Relaxed point defects in As5In6Te2K (P-4m2)

Each is one defect in a periodic cell, named by the atoms that it adds and removes. Nearby atoms may have rearranged, and its site needn't be the most stable one. Unless it was free, the lattice is the bulk crystal's, which may come from another functional.

K in place of one In atom (As25In29K6Te10, charge -2), relaxed in r2SCAN:
70
Lattice="8.6793 -4.3396 0 4.3396 8.6793 0 4.3396 0 22.8954" pbc="T T T"
As 0.006 0 0.015
As 4.338 -0.017 0.029
As 8.673 0.004 0.035
As 4.345 4.333 0.032
As 8.686 4.352 0.027
In 2.169 -0.007 1.521
In 6.504 0.006 1.528
In 10.848 -0.002 1.52
In 6.516 4.335 1.519
In 10.86 4.348 1.515
As 6.51 -2.166 3.045
As 2.172 2.166 3.041
As 6.502 2.174 3.048
As 10.848 2.174 3.031
As 6.513 6.502 3.042
In 8.681 -2.167 4.546
In 8.679 2.184 4.536
In 4.339 6.498 4.535
In 4.334 2.173 4.556
In 8.68 6.511 4.552
As 8.695 0.015 6.038
As 13.014 4.327 6.036
As 4.342 0.001 6.06
As 4.338 4.345 6.065
As 8.684 4.339 6.062
In 6.533 -0.01 7.549
In 2.154 0.012 7.552
In 10.844 0.022 7.577
In 6.512 4.34 7.572
In 10.861 4.32 7.57
Te 6.533 -2.182 9.281
Te 10.827 -2.157 9.288
Te 6.518 2.163 9.323
Te 6.5 6.517 9.324
Te 10.844 2.174 9.373
K 4.339 0.002 11.201
K 8.521 4.201 11.506
K 4.496 4.465 11.507
K 8.702 -0.007 11.592
K 12.993 4.329 11.593
Te 11.281 -2.175 13.034
Te 10.413 6.499 13.028
Te 6.64 2.123 13.654
Te 10.852 2.164 13.665
Te 6.383 6.542 13.657
K 8.673 -2.172 14.876
In 4.296 2.115 15.21
In 8.726 6.556 15.21
In 12.977 2.092 15.506
In 8.722 2.24 15.502
As 4.341 -0.003 16.826
As 12.986 -0.139 16.891
As 8.693 0.06 16.924
As 13.007 4.275 16.923
As 8.717 4.469 16.89
In 6.534 0.068 18.342
In 6.513 4.338 18.338
In 15.167 4.268 18.34
In 10.807 0.016 18.403
In 10.896 4.315 18.405
As 10.852 -2.208 19.878
As 15.209 2.14 19.92
As 6.495 2.197 19.92
As 10.85 6.541 19.877
As 10.852 2.166 19.956
In 8.68 -2.172 21.362
In 12.997 -2.157 21.389
In 8.667 2.156 21.407
In 13.038 2.179 21.405
In 8.707 6.496 21.389

K in place of one In atom (As25In29K6Te10, charge -1, atomic moments summing to 0.6 μB), relaxed in r2SCAN:
70
Lattice="8.6793 -4.3396 0 4.3396 8.6793 0 4.3396 0 22.8954" pbc="T T T"
As 4.337 -0.015 0.035
As 8.673 0 0.041
As 4.345 4.336 0.041
As 8.686 4.348 0.034
As 4.345 8.677 0.023
In 2.168 -0.007 1.528
In 6.504 0.006 1.534
In 10.848 -0.003 1.527
In 6.517 4.334 1.528
In 10.859 4.348 1.522
As 6.511 -2.166 3.046
As 2.172 2.165 3.042
As 6.502 2.173 3.05
As 10.848 2.173 3.032
As 6.514 6.503 3.043
In 8.682 -2.167 4.542
In 8.679 2.184 4.532
In 4.339 6.497 4.529
In 8.683 6.51 4.548
In 4.334 2.171 4.552
As 8.694 0.015 6.035
As 13.014 4.327 6.031
As 4.344 -0.001 6.057
As 4.338 4.344 6.06
As 8.686 4.339 6.059
In 2.154 0.009 7.535
In 6.534 -0.012 7.535
In 10.845 0.021 7.561
In 6.513 4.341 7.555
In 10.863 4.321 7.556
Te 6.53 -2.181 9.286
Te 10.826 -2.16 9.285
Te 6.522 2.162 9.314
Te 6.5 6.519 9.318
Te 10.845 2.174 9.365
K 4.341 0.003 11.104
K 8.557 4.241 11.376
K 4.457 4.428 11.379
K 8.698 -0.013 11.458
K 12.996 4.341 11.462
Te 11.309 -2.195 13.084
Te 10.384 6.522 13.076
Te 10.85 2.159 13.641
Te 6.632 2.166 13.658
Te 6.39 6.514 13.661
K 8.672 -2.172 14.867
In 4.308 2.121 15.286
In 8.717 6.554 15.286
In 12.973 2.119 15.529
In 8.726 2.215 15.527
As 12.985 -0.112 16.909
As 4.339 -0.002 16.872
As 8.694 0.034 16.929
As 13.003 4.301 16.93
As 8.717 4.446 16.907
In 10.799 0.019 18.43
In 6.549 0.061 18.376
In 6.513 4.337 18.369
In 10.9 4.311 18.432
In 15.15 4.275 18.376
As 10.849 -2.202 19.893
As 15.209 2.14 19.932
As 6.495 2.194 19.933
As 10.853 6.536 19.891
As 10.851 2.165 19.97
In 8.679 -2.174 21.386
In 12.996 -2.161 21.406
In 8.666 2.159 21.426
In 13.038 2.174 21.424
In 8.708 6.497 21.406

In in place of one Te atom (As25In31K5Te9, charge +3), relaxed in r2SCAN:
70
Lattice="8.6793 -4.3396 0 4.3396 8.6793 0 4.3396 0 22.8954" pbc="T T T"
In 2.162 -0.008 1.464
In 6.495 0.004 1.477
In 10.819 -0.006 1.468
In 6.48 4.345 1.457
In 10.823 4.345 1.466
As 6.5 -2.169 3.011
As 2.139 2.16 3.008
As 6.486 2.186 3.005
As 10.777 2.167 2.999
As 6.493 6.505 3.015
In 4.281 6.55 4.417
In 8.667 -2.207 4.488
In 4.314 2.176 4.451
In 8.625 2.211 4.508
In 8.671 6.441 4.474
As 4.353 -0.013 6.044
As 8.587 -0.011 5.989
As 8.698 4.345 6.112
As 12.898 4.317 6.057
As 4.333 4.365 6.056
In 10.732 0.398 7.349
In 6.417 8.324 7.351
In 6.512 -0.153 7.591
In 6.525 4.47 7.568
In 10.813 4.345 7.703
In 3.499 2.18 8.154
Te 6.181 2.184 9.293
Te 6.701 -2.179 9.479
Te 10.702 2.11 9.478
Te 6.518 6.574 9.46
K 13.007 4.29 11.744
K 8.67 4.38 11.725
K 4.403 -0.085 11.822
K 8.647 0.012 11.808
K 13.028 0.086 11.824
Te 10.858 -2.18 13.487
Te 6.518 2.187 13.562
Te 10.835 2.184 13.584
Te 6.513 6.516 13.597
Te 10.858 6.477 13.596
In 8.708 -2.174 15.344
In 4.333 2.172 15.331
In 8.672 2.178 15.377
In 13.007 2.179 15.377
In 8.688 6.5 15.384
As 4.336 0.01 16.839
As 8.682 -0.007 16.841
As 13.007 -0.008 16.84
As 8.671 4.337 16.873
As 13.024 4.351 16.856
In 6.507 0.001 18.346
In 10.844 -0.001 18.357
In 6.492 4.339 18.361
In 10.849 4.348 18.364
In 15.194 4.34 18.356
As 10.843 -2.17 19.864
As 6.499 2.166 19.864
As 10.844 2.171 19.864
As 15.178 2.171 19.865
As 10.838 6.518 19.867
In 8.671 -2.169 21.354
In 13.009 -2.173 21.36
In 8.67 2.17 21.355
In 13.01 2.173 21.362
In 8.665 6.513 21.36
As 8.672 0 22.882
As 12.997 -0.002 22.881
As 8.649 4.341 22.881
As 12.995 4.344 22.882
As 17.342 4.339 22.89

In in place of one Te atom (As25In31K5Te9, charge -1), relaxed in r2SCAN:
70
Lattice="8.6793 -4.3396 0 4.3396 8.6793 0 4.3396 0 22.8954" pbc="T T T"
In 2.165 0.008 1.526
In 6.495 0.002 1.524
In 10.836 -0.017 1.509
In 6.487 4.343 1.495
In 10.85 4.349 1.501
As 6.494 -2.171 3.025
As 2.16 2.17 3.041
As 6.461 2.187 3.013
As 10.836 2.169 2.98
As 6.488 6.5 3.004
In 8.661 2.201 4.489
In 4.309 6.478 4.533
In 8.646 6.519 4.543
In 8.657 -2.168 4.571
In 4.32 2.171 4.603
As 8.731 0.063 5.997
As 13.095 4.298 6.019
As 4.272 -0.027 6.083
As 8.678 4.342 6.052
As 4.256 4.353 6.097
In 6.533 0.031 7.429
In 6.472 4.332 7.53
In 10.918 4.308 7.482
In 10.779 -0.185 7.754
In 2.151 0.197 7.766
Te 6.97 -2.135 9.229
Te 6.243 2.125 9.309
Te 10.776 2.258 9.335
Te 6.64 6.428 9.342
In 10.213 -2.163 9.696
K 12.952 0.068 11.325
K 8.683 4.329 11.327
K 4.303 -0.075 11.394
K 8.554 0.238 11.546
K 12.948 4.116 11.574
Te 10.856 -2.171 13.466
Te 6.462 2.213 13.549
Te 6.505 6.484 13.547
Te 10.833 6.506 13.5
Te 10.825 2.146 13.576
In 8.693 -2.169 15.254
In 4.271 2.175 15.311
In 8.629 2.181 15.321
In 13.018 2.154 15.328
In 8.685 6.506 15.305
As 4.336 -0.004 16.816
As 8.667 -0.011 16.799
As 13.012 -0.006 16.841
As 8.676 4.347 16.831
As 13.02 4.353 16.796
In 6.504 -0.009 18.327
In 10.832 0.006 18.332
In 6.508 4.346 18.346
In 10.858 4.344 18.329
In 15.184 4.346 18.326
As 10.837 -2.167 19.842
As 6.507 2.164 19.838
As 10.845 2.174 19.843
As 15.179 2.181 19.846
As 10.842 6.508 19.848
In 8.67 -2.171 21.374
In 13.012 -2.168 21.36
In 8.674 2.168 21.365
In 13.013 2.167 21.375
In 8.669 6.518 21.369
As 4.343 0.009 22.874
As 8.671 0.001 22.882
As 13.002 -0.006 22.88
As 8.659 4.343 22.863
As 13.009 4.338 22.878

In in place of one Te atom (As25In31K5Te9, charge -3), loosely relaxed in r2SCAN:
70
Lattice="8.6793 -4.3396 0 4.3396 8.6793 0 4.3396 0 22.8954" pbc="T T T"
As 4.308 -0.014 0.015
As 8.628 0.005 0.014
As 8.653 4.342 -0.002
In 2.138 0.001 1.516
In 6.47 0.022 1.537
In 10.811 -0.026 1.49
In 6.47 4.349 1.481
In 10.835 4.358 1.491
As 6.49 -2.163 3.049
As 2.153 2.167 3.049
As 6.422 2.211 3.042
As 10.826 2.163 2.973
As 6.48 6.498 3.02
In 8.65 2.226 4.454
In 4.293 6.45 4.508
In 8.645 6.53 4.543
In 8.666 -2.164 4.569
In 4.288 2.181 4.63
As 8.737 0.095 5.975
As 8.682 4.35 6.049
As 13.08 4.267 5.995
As 4.273 -0.026 6.113
As 4.276 4.37 6.14
In 6.558 0.062 7.439
In 10.92 4.326 7.488
In 6.513 4.318 7.573
In 2.126 -0.012 7.742
In 10.775 0.055 7.742
Te 7.042 -2.118 9.204
In 10.192 -2.153 9.297
Te 6.339 2.12 9.313
Te 10.821 2.343 9.418
Te 6.761 6.385 9.415
K 4.577 -0.214 11.577
K 4.554 4.531 11.604
K 8.538 0.222 11.722
K 12.848 4.107 11.8
K 8.704 4.302 11.79
Te 10.89 -2.2 11.916
Te 6.471 2.251 13.586
Te 10.885 6.438 13.59
Te 10.854 1.954 13.728
Te 6.507 6.656 13.718
In 12.405 -2.233 14.916
In 9.254 -2.117 15.028
In 8.563 2.135 15.419
In 8.781 6.547 15.421
In 13.02 2.137 15.554
As 12.979 -0.166 16.801
As 8.611 -0.077 16.835
As 4.317 0.103 16.8
As 12.974 4.442 16.805
As 8.657 4.341 16.888
In 6.459 0.027 18.326
In 10.806 0.023 18.295
In 6.435 4.331 18.335
In 15.156 4.318 18.285
In 10.861 4.323 18.36
As 10.807 -2.171 19.84
As 10.803 2.147 19.891
As 6.47 2.178 19.895
As 15.163 2.178 19.863
As 10.81 6.521 19.866
In 8.649 -2.173 21.346
In 12.96 -2.148 21.351
In 8.636 2.156 21.38
In 12.992 2.169 21.361
In 8.65 6.519 21.358
As 12.999 -4.323 22.884
As 8.638 4.344 22.88

In in place of one Te atom (As25In31K5Te9, charge -4, atomic moments summing to 0.6 μB), loosely relaxed in r2SCAN:
70
Lattice="8.6793 -4.3396 0 4.3396 8.6793 0 4.3396 0 22.8954" pbc="T T T"
As 4.308 -0.014 0.005
As 8.63 0.005 0.004
In 2.134 0.002 1.511
In 6.47 0.02 1.533
In 10.814 -0.028 1.488
In 6.472 4.344 1.479
In 10.832 4.36 1.491
As 6.49 -2.164 3.048
As 2.157 2.166 3.048
As 6.424 2.206 3.04
As 10.825 2.165 2.969
As 6.48 6.496 3.013
In 8.648 2.237 4.462
In 4.293 6.444 4.508
In 8.67 -2.167 4.573
In 4.29 2.182 4.644
In 8.643 6.52 4.552
As 8.738 0.099 5.98
As 13.086 4.26 6.002
As 4.276 -0.036 6.128
As 8.683 4.348 6.079
As 4.268 4.376 6.16
In 6.563 0.055 7.451
In 10.928 4.316 7.504
In 6.506 4.326 7.594
In 2.125 -0.038 7.742
In 10.766 0.082 7.746
Te 7.067 -2.122 9.24
In 10.177 -2.155 9.258
Te 6.328 2.112 9.34
Te 10.816 2.349 9.473
Te 6.755 6.387 9.472
K 4.566 -0.194 11.568
K 4.546 4.52 11.597
K 8.536 0.239 11.696
K 12.851 4.109 11.791
K 8.702 4.304 11.772
Te 10.869 -2.192 11.882
Te 6.49 2.258 13.579
Te 10.861 6.441 13.57
Te 10.859 1.957 13.734
Te 6.502 6.657 13.721
In 12.413 -2.228 14.908
In 9.262 -2.119 14.988
In 8.566 2.132 15.424
In 8.78 6.55 15.42
In 13.021 2.141 15.564
As 12.985 -0.163 16.805
As 8.607 -0.087 16.826
As 4.329 0.103 16.8
As 12.975 4.452 16.8
As 8.658 4.342 16.885
In 6.464 0.022 18.333
In 10.803 0.02 18.29
In 6.436 4.337 18.338
In 15.161 4.321 18.279
In 10.865 4.321 18.356
As 10.807 -2.172 19.831
As 10.806 2.144 19.88
As 6.469 2.18 19.889
As 15.16 2.185 19.857
As 10.816 6.514 19.865
In 8.652 -2.174 21.347
In 12.958 -2.148 21.349
In 8.637 2.155 21.374
In 12.992 2.166 21.359
In 8.65 6.518 21.353
As 12.993 -4.324 22.873
As 8.641 4.342 22.87
As 12.994 4.339 22.883

In in place of one As atom (As24In31K5Te10, charge -2), relaxed in r2SCAN:
70
Lattice="8.6793 -4.3396 0 4.3396 8.6793 0 4.3396 0 22.8954" pbc="T T T"
As 0.001 0 -0.001
In 2.174 -0.01 1.546
In 6.486 0.008 1.51
In 10.852 -0.002 1.484
In 6.534 4.329 1.51
In 10.848 4.347 1.546
As 6.503 -2.137 3.01
As 10.826 2.144 2.993
As 2.194 2.192 2.993
As 6.51 2.168 3.033
As 6.516 6.474 3.01
In 8.702 -2.174 4.558
In 4.336 2.088 4.582
In 8.684 2.244 4.581
In 4.317 6.507 4.56
In 8.679 6.506 4.569
As 8.737 0.048 6.023
As 4.285 4.286 6.024
As 4.42 -0.045 6.13
As 8.602 4.378 6.13
In 13.023 4.338 6.17
In 6.616 -0.021 7.571
In 10.85 0.001 7.607
In 6.405 4.359 7.571
In 2.238 -0.002 7.69
In 10.786 4.346 7.687
Te 6.507 2.167 9.344
Te 6.454 -2.087 9.483
Te 10.933 -2.104 9.484
Te 10.764 2.107 9.48
Te 6.556 6.428 9.482
K 13.023 4.34 11.235
K 4.335 0.031 11.368
K 8.654 -0.023 11.385
K 8.682 4.309 11.364
K 4.363 4.362 11.387
Te 10.844 -2.173 13.54
Te 6.514 2.164 13.531
Te 10.853 2.174 13.535
Te 6.509 6.518 13.539
Te 10.854 6.498 13.539
In 8.678 -2.179 15.308
In 4.337 2.168 15.3
In 8.687 2.169 15.3
In 13.019 2.176 15.303
In 8.681 6.509 15.302
As 4.341 -0.001 16.817
As 8.681 0 16.814
As 13.018 0.001 16.812
As 8.68 4.338 16.815
As 13.017 4.336 16.826
In 6.513 0.005 18.333
In 10.851 -0.003 18.334
In 6.509 4.338 18.329
In 10.846 4.34 18.339
In 15.189 4.334 18.336
As 10.847 -2.175 19.84
As 6.503 2.173 19.84
As 10.851 2.167 19.842
As 15.201 2.163 19.84
As 10.856 6.515 19.839
In 8.681 -2.172 21.38
In 13.012 -2.181 21.377
In 8.675 2.179 21.367
In 13.028 2.158 21.367
In 8.692 6.522 21.377
As 8.661 0.01 22.862
As 13.003 -0.012 22.865
As 8.699 4.35 22.863
As 13.039 4.326 22.863

In in place of one As atom (As24In31K5Te10, charge -1, atomic moments summing to 0.6 μB), relaxed in r2SCAN:
70
Lattice="8.6793 -4.3396 0 4.3396 8.6793 0 4.3396 0 22.8954" pbc="T T T"
As 0.001 0.001 -0.002
In 2.177 0.003 1.527
In 6.488 0.024 1.48
In 10.851 -0.003 1.478
In 6.529 4.314 1.481
In 10.842 4.339 1.526
As 6.48 -2.126 2.975
As 10.841 2.145 3
As 2.176 2.192 3.007
As 6.507 2.168 3.031
As 6.534 6.467 2.973
In 8.645 -2.16 4.52
In 4.367 6.497 4.517
In 8.676 6.509 4.54
In 4.329 2.107 4.564
In 8.689 2.226 4.557
As 8.706 0.041 6.026
As 4.318 4.297 6.026
As 4.363 -0.04 6.113
In 13.023 4.337 6.134
As 8.654 4.374 6.107
In 6.572 -0.002 7.572
In 10.852 -0.001 7.574
In 6.451 4.337 7.574
In 2.231 -0.053 7.741
In 10.783 4.396 7.731
Te 10.92 -2.118 9.442
Te 10.778 2.123 9.433
Te 6.509 2.166 9.361
Te 6.461 -2.072 9.489
Te 6.555 6.408 9.493
K 13.023 4.338 11.341
K 4.339 0.029 11.461
K 8.673 -0.026 11.457
K 13.024 0.025 11.457
K 8.68 4.308 11.462
Te 10.847 -2.172 13.535
Te 6.515 2.162 13.532
Te 10.854 2.172 13.53
Te 6.507 6.517 13.542
Te 10.855 6.501 13.538
In 8.68 -2.181 15.312
In 4.339 2.167 15.306
In 8.688 2.166 15.306
In 13.017 2.174 15.31
In 8.682 6.508 15.308
As 4.342 -0.002 16.817
As 8.681 -0.004 16.813
As 13.019 0 16.812
As 8.682 4.336 16.815
As 13.019 4.336 16.827
In 6.514 0.002 18.331
In 10.851 -0.004 18.331
In 6.511 4.338 18.326
In 10.848 4.341 18.339
In 15.192 4.336 18.337
As 10.848 -2.173 19.841
As 6.501 2.173 19.836
As 10.852 2.167 19.837
As 15.205 2.164 19.837
As 10.856 6.514 19.842
In 8.674 2.181 21.349
In 8.681 -2.171 21.373
In 13.013 -2.18 21.369
In 13.032 2.158 21.351
In 8.692 6.522 21.373
As 8.66 0.017 22.853
As 13.01 -0.006 22.86
As 8.691 4.345 22.859
As 13.037 4.321 22.855

Te in place of one As atom (As49In60K10Te21, charge +1), relaxed in r2SCAN:
140
Lattice="-4.3396 13.0189 0 -13.0189 -4.3396 0 4.3396 0 22.8954" pbc="T T T"
As -13.026 0.04 0.017
As -8.685 0.014 -0.002
Te 0.001 0.001 0.002
As -13.006 4.346 0.005
As -8.679 4.34 0.001
As -4.353 4.333 0.003
As -4.334 8.641 0.016
As -8.673 8.666 -0.002
In -10.84 0.017 1.521
In -6.535 0.002 1.538
In -15.168 4.333 1.52
In -10.839 4.343 1.531
In -6.52 4.338 1.531
In -2.193 4.35 1.52
In -10.823 8.68 1.537
In -6.519 8.665 1.522
In -2.369 -0.002 1.669
In -14.987 8.684 1.669
As -10.845 6.51 3.05
As -6.509 6.507 3.05
As -2.171 6.511 3.048
As -6.51 -2.169 3.052
As -10.842 -2.134 3.076
As -10.851 2.174 3.05
As -6.513 2.171 3.051
As -2.18 2.201 3.076
As -15.178 6.481 3.077
As -6.517 10.816 3.077
In -8.664 -2.155 4.599
In -13.019 2.169 4.573
In -8.682 2.175 4.575
In -4.362 2.183 4.596
In -0.002 2.162 4.594
In -12.996 6.496 4.596
In -8.678 6.508 4.575
In -4.342 6.509 4.572
In -8.697 10.835 4.599
In -4.338 10.859 4.595
As -13.02 0.001 6.089
As -8.677 0.014 6.099
As -4.343 0 6.089
As 0 0.001 6.104
As -13.013 4.328 6.1
As -8.68 4.341 6.09
As -4.344 4.351 6.1
As -13.014 8.679 6.09
As -8.682 8.667 6.102
As -4.338 8.679 6.086
In -10.851 0.002 7.61
In -6.51 0.006 7.615
In -2.179 0.002 7.612
In -10.843 4.336 7.615
In -6.516 4.344 7.613
In -2.17 4.343 7.611
In -15.18 8.679 7.611
In -10.85 8.678 7.619
In -6.506 8.679 7.609
In -2.171 8.68 7.608
Te -10.846 -2.169 9.384
Te -6.51 -2.166 9.389
Te -10.843 2.168 9.392
Te -6.509 2.175 9.39
Te -2.172 2.173 9.388
Te -10.856 6.507 9.394
Te -6.512 6.513 9.389
Te -2.166 6.514 9.388
Te -2.17 10.849 9.385
Te -6.509 10.851 9.384
K -8.68 -0.003 11.45
K 0 -0.003 11.449
K -4.336 4.341 11.441
K 0.004 4.339 11.442
K -13.019 8.68 11.448
K -8.675 8.682 11.444
K -4.341 8.682 11.448
K -4.342 -0.004 11.452
K -13.024 4.338 11.451
K -8.681 4.338 11.454
Te -10.85 -2.174 13.513
Te -6.507 -2.179 13.512
Te -10.851 2.164 13.512
Te -6.505 2.162 13.509
Te -2.164 2.168 13.503
Te -10.846 6.504 13.51
Te -6.511 6.502 13.508
Te -2.174 6.505 13.505
Te -6.511 10.843 13.512
Te -2.172 10.844 13.516
In -8.678 -2.165 15.285
In -4.341 -2.166 15.29
In -8.676 2.169 15.283
In -4.332 2.178 15.282
In -0.001 2.169 15.288
In -13.016 6.504 15.284
In -8.678 6.516 15.288
In -4.343 6.501 15.283
In -0.007 6.513 15.282
In -4.343 10.847 15.29
As -8.68 0.001 16.807
As -4.331 0.008 16.799
As -0.004 -0.001 16.81
As -8.668 4.339 16.797
As -4.34 4.339 16.809
As -0.014 4.343 16.798
As -13.019 8.679 16.797
As -8.677 8.683 16.812
As -4.351 8.672 16.799
As -0.001 8.679 16.808
In -10.863 0.016 18.298
In -6.5 0.023 18.302
In -2.172 -0.001 18.327
In 2.175 -0.001 18.303
In -10.836 4.322 18.299
In -6.508 4.342 18.323
In -2.173 4.335 18.325
In -10.856 8.681 18.304
In -6.509 8.678 18.328
In -2.182 8.655 18.302
As -6.479 -2.159 19.822
As -10.85 2.169 19.846
As -6.51 2.174 19.848
As -2.174 2.166 19.849
As 2.135 2.176 19.822
As -10.815 6.502 19.821
As -6.508 6.51 19.849
As -2.171 6.504 19.847
As -2.2 10.838 19.821
As -6.508 10.848 19.851
In -8.682 -1.97 21.23
In 0.002 10.651 21.228
In -4.331 -2.146 21.378
In -8.68 2.197 21.361
In -4.344 2.181 21.367
In -0.016 2.179 21.376
In -8.667 6.5 21.377
In -4.338 6.5 21.367
In -0.001 6.484 21.361
In -4.346 10.828 21.38
As -0.039 -0.005 22.881
As -8.64 8.686 22.88

One K vacancy (As50In60K9Te20, charge -1), relaxed in r2SCAN:
139
Lattice="-4.3396 13.0189 0 -13.0189 -4.3396 0 4.3396 0 22.8954" pbc="T T T"
As -13.019 -0.004 0.004
As -8.676 0 0
As -4.339 -0.002 0
As -0.002 -0.001 0.001
As -13.02 4.338 -0.001
As -8.679 4.341 0
As -13.021 8.681 0.004
As -8.681 8.68 -0.002
As -4.341 8.679 0.003
In -10.846 -0.003 1.52
In -6.507 -0.001 1.521
In -2.17 0 1.521
In -15.189 4.342 1.521
In -10.85 4.341 1.518
In -6.508 4.337 1.518
In -2.174 4.339 1.52
In -15.192 8.678 1.523
In -10.85 8.683 1.521
In -6.513 8.682 1.52
As -10.851 -2.17 3.039
As -6.511 -2.169 3.042
As -10.848 2.17 3.032
As -6.503 2.169 3.037
As -2.167 2.17 3.037
As -15.192 6.51 3.041
As -10.855 6.511 3.035
As -6.512 6.509 3.031
As -2.172 6.51 3.034
As -6.511 10.85 3.04
In -8.683 -2.175 4.564
In -13.019 2.164 4.553
In -8.677 2.174 4.551
In -4.334 2.16 4.564
In -0.001 2.173 4.566
In -13.021 6.518 4.564
In -8.683 6.507 4.551
In -4.345 6.514 4.554
In -4.343 10.848 4.567
In -8.68 10.853 4.565
As -13.019 0.005 6.076
As -8.674 0.006 6.063
As -4.319 -0.003 6.092
As -0.003 0.001 6.076
As -13.017 4.338 6.06
As -8.681 4.341 6.072
As -4.343 4.341 6.06
As -13.043 8.681 6.091
As -8.689 8.673 6.065
As -4.343 8.674 6.075
In -10.84 -0.009 7.592
In -6.506 -0.002 7.587
In -2.145 -0.002 7.635
In -10.856 4.343 7.59
In -6.505 4.339 7.589
In -2.181 4.33 7.594
In -15.218 8.682 7.633
In -10.858 8.688 7.587
In -6.522 8.69 7.593
In -2.163 8.689 7.592
Te -6.507 -2.167 9.375
Te -10.883 -2.146 9.368
Te -10.856 2.177 9.37
Te -6.502 2.168 9.37
Te -2.14 2.189 9.368
Te -10.857 6.518 9.368
Te -6.5 6.506 9.369
Te -2.169 6.51 9.367
Te -6.476 10.828 9.369
Te -2.203 10.83 9.363
K -4.23 -0.006 11.443
K -13.039 4.343 11.443
K -8.68 4.337 11.449
K -4.319 4.332 11.442
K -13.134 8.682 11.436
K -8.686 -0.019 11.452
K -0.001 4.219 11.453
K -8.675 8.694 11.451
K -4.337 8.792 11.458
Te -10.83 -2.209 13.53
Te -6.507 -2.179 13.531
Te -2.188 2.126 13.528
Te -10.855 2.157 13.528
Te -6.512 2.156 13.529
Te -10.844 6.508 13.529
Te -6.505 6.51 13.528
Te -2.17 6.501 13.522
Te -6.529 10.874 13.534
Te -2.147 10.877 13.528
In -8.688 -2.163 15.303
In -4.33 -2.18 15.306
In 0.001 2.142 15.265
In -8.681 2.164 15.307
In -4.325 2.18 15.304
In -13.029 6.496 15.304
In -8.677 6.515 15.308
In -4.334 6.514 15.309
In -0.006 6.502 15.31
In -4.336 10.875 15.264
As -8.679 0.001 16.836
As -4.346 0.001 16.822
As -0.001 -0.001 16.823
As -8.681 4.339 16.826
As -4.345 4.346 16.834
As 0 4.316 16.808
As -13.012 8.676 16.821
As -8.68 8.676 16.838
As -4.338 8.7 16.806
As 0.006 8.67 16.833
In -10.857 -0.005 18.335
In -6.506 0 18.343
In -2.174 -0.001 18.331
In 2.172 -0.002 18.33
In -10.847 4.335 18.347
In -6.513 4.342 18.346
In -2.164 4.336 18.333
In -10.853 8.674 18.344
In -6.5 8.682 18.334
In -2.175 8.679 18.332
As -6.509 -2.172 19.864
As -10.849 2.162 19.862
As -6.51 2.169 19.865
As -2.171 2.167 19.858
As 2.17 2.164 19.859
As -10.85 6.506 19.867
As -6.509 6.514 19.862
As -2.168 6.508 19.854
As -6.509 10.85 19.859
As -2.17 10.848 19.857
In -8.681 -2.171 21.378
In -4.338 -2.169 21.377
In -8.68 2.165 21.38
In -4.339 2.171 21.377
In -0.002 2.167 21.374
In -8.679 6.511 21.38
In -4.336 6.51 21.375
In -0.002 6.512 21.376
In -4.339 10.849 21.374
In -0.005 10.848 21.378
As -0.001 4.338 22.891
